Relaxed structures from a DFT study of a free-standing (010) film of 6 cation layers cut from monoclinic (P21/c) Hf0.5Zr0.5O2; Hf and Zr in alternate planes, at +3% biaxial strain, bare

They can include metastable forms, forms that only their symmetry keeps from distorting, and reference structures, such as a clean host or a free molecule. Many lattices were held, and may come from another functional. Learned potentials proposed many of the starting structures, and made any amorphous part.

A bulk crystal (Hf0.5Zr0.5O2), relaxed in r2SCAN+rVV10 with the lattice of the film's plane held:
{"group": "P2_1", "cell": {"a": 5.26, "b": 5.073, "c": 5.427, "beta": 99.2}, "sites": [["Hf", "2a", 0.2731, 0.5401, 0.4585], ["O", "2a", 0.0573, 0.8068, 0.6147], ["O", "2a", 0.0619, 0.6889, 0.1169], ["O", "2a", 0.4531, 0.2554, 0.7184], ["O", "2a", 0.4541, 0.2481, 0.223], ["Zr", "2a", 0.2726, 0.9606, 0.9585]]}

A film (6 Hf, 24 O and 6 Zr atoms), relaxed in r2SCAN+rVV10:
36
Lattice="5.2605 0 0 0.8671 5.3568 0 0 0 28.7" pbc="T T F"
O 2.727 0.246 7.006
O 0.474 2.899 7.04
Zr 1.615 1.565 7.994
Hf 4.67 4.266 8.062
O 0.058 0.252 8.672
O 3.129 2.955 8.859
O 2.741 0.219 9.575
O 0.493 2.967 9.62
Zr 4.288 1.518 10.158
Hf 2.089 4.151 10.661
O 0.35 0.564 11.345
O 3.164 2.475 11.583
O 3.444 5.005 12.057
O 0.827 3.338 12.159
Zr 1.638 1.429 12.865
Hf 4.39 3.684 13.289
O 5.115 1.708 13.887
O 2.759 2.741 14.232
O 2.324 0.037 14.495
O 5.575 4.375 14.786
Zr 3.953 1.007 15.423
Hf 2.073 4.102 15.838
O 0.404 0.635 16.537
O 2.994 2.325 16.658
O 3.601 5.109 17.135
O 0.755 3.242 17.31
Zr 1.633 1.481 18.048
Hf 4.722 4.169 18.55
O 0.092 0.179 19.087
O 3.185 2.891 19.134
O 2.732 0.184 19.884
O 0.535 2.869 19.971
Hf 2.082 4.186 20.64
Zr 4.266 1.525 20.701
O 0.103 0.157 21.662
O 3.171 2.882 21.694
